Relaxed surfaces of Ag2MgGeTe4 (I-42m)

Miller indices refer to the conventional cell with roughly a = 6.5 Å, c = 11.8 Å. A slab's termination, or an adsorbate's site, needn't be the most stable one. Unless it was free, the lattice is the bulk crystal's, which may come from another functional.

A (001) slab (4 Ag, 2 Ge, 2 Mg and 8 Te atoms), relaxed in r2SCAN+rVV10 with the first 8 atoms held:
16
Lattice="6.315 0 0 0 6.315 0 0 0 25.4198" pbc="T T F"
Te 4.829 1.486 10.307
Te 1.486 4.829 10.307
Ag 3.158 0 11.909
Ag 0 3.158 11.909
Te 1.672 1.672 13.511
Te 4.643 4.643 13.511
Mg 0 0 15.064
Ge 3.158 3.158 15.064
Te 1.459 1.459 7.169
Te 4.856 4.856 7.169
Ge 0 0 8.699
Mg 3.158 3.158 8.669
Te 4.727 1.588 16.734
Te 1.588 4.727 16.734
Ag 3.158 0 18.018
Ag 0 3.158 18.018

A (116) slab (12 Ag, 6 Ge, 6 Mg and 24 Te atoms), relaxed in r2SCAN+rVV10 with the first 20 atoms held:
48
Lattice="8.9308 0 0 0 14.8083 0 0 0 27.7213" pbc="T T F"
Te 2.101 3.352 12.411
Te 6.83 3.352 12.411
Te 4.465 10.895 12.399
Te 0 10.657 12.511
Ag 2.233 6.054 12.909
Ag 6.698 6.054 12.909
Mg 0 13.458 12.909
Ge 4.465 13.458 12.909
Te 0 6.856 14.302
Te 2.364 14.12 14.314
Te 6.567 14.12 14.314
Te 4.465 6.618 14.414
Ag 2.233 2.014 14.812
Ag 6.698 2.014 14.812
Ge 0 9.419 14.812
Mg 4.465 9.419 14.812
Te 4.465 2.816 16.205
Te 2.101 10.081 16.217
Te 6.83 10.081 16.217
Te 0 2.578 16.317
Ag 6.572 3.67 8.513
Te 3.988 3.841 8.508
Ge 4.295 6.535 8.637
Te 0.239 3.6 8.715
Mg 8.832 6.038 9.97
Te 6.38 7.17 10.347
Ag 2.215 14.608 10.269
Te 2.309 7.259 10.355
Te 8.566 14.803 10.46
Te 4.789 14.582 10.565
Mg 4.453 2.588 10.952
Ge 8.929 2.517 11.073
Ag 6.666 9.542 11.547
Ag 2.272 9.666 11.475
Ge 4.449 5.364 16.739
Ag 6.794 12.824 16.742
Mg 8.904 5.387 16.794
Ag 2.314 12.923 16.814
Ag 2.057 7.946 17.694
Te 6.498 6.36 18.042
Te 0.061 13.451 18.249
Te 4.564 13.321 18.261
Te 2.389 5.481 18.397
Ge 0.101 1.214 18.588
Mg 4.539 1.249 18.582
Ag 6.734 4.065 19.27
Te 2.155 1.694 20.048
Te 6.954 1.618 20.144

A (116) slab (12 Ag, 6 Ge, 6 Mg and 24 Te atoms), relaxed in r2SCAN+rVV10 with the first 20 atoms held:
48
Lattice="8.9308 0 0 0 14.8083 0 0 0 27.7213" pbc="T T F"
Te 2.101 3.352 12.411
Te 6.83 3.352 12.411
Te 4.465 10.895 12.399
Te 0 10.657 12.511
Ag 2.233 6.054 12.909
Ag 6.698 6.054 12.909
Mg 0 13.458 12.909
Ge 4.465 13.458 12.909
Te 0 6.856 14.302
Te 2.364 14.12 14.314
Te 6.567 14.12 14.314
Te 4.465 6.618 14.414
Ag 2.233 2.014 14.812
Ag 6.698 2.014 14.812
Ge 0 9.419 14.812
Mg 4.465 9.419 14.812
Te 4.465 2.816 16.205
Te 2.101 10.081 16.217
Te 6.83 10.081 16.217
Te 0 2.578 16.317
Ag 6.569 3.663 8.514
Te 3.985 3.839 8.505
Ge 4.294 6.531 8.636
Te 0.237 3.6 8.711
Mg 8.831 6.04 9.962
Te 6.376 7.168 10.348
Ag 2.221 14.615 10.262
Te 2.31 7.257 10.354
Te 8.573 14.804 10.458
Te 4.795 14.58 10.563
Mg 4.453 2.586 10.951
Ge 8.929 2.518 11.072
Ag 6.666 9.539 11.549
Ag 2.272 9.664 11.476
Ge 4.45 5.362 16.743
Mg 8.907 5.382 16.795
Ag 6.741 12.826 16.754
Ag 2.357 12.923 16.814
Ag 2.059 7.949 17.697
Te 6.502 6.353 18.044
Te 0.062 13.455 18.197
Te 4.556 13.251 18.342
Te 2.39 5.484 18.397
Ge 0.099 1.209 18.587
Mg 4.523 1.193 18.578
Ag 6.729 4.048 19.259
Te 2.149 1.764 20.019
Te 6.941 1.599 20.129
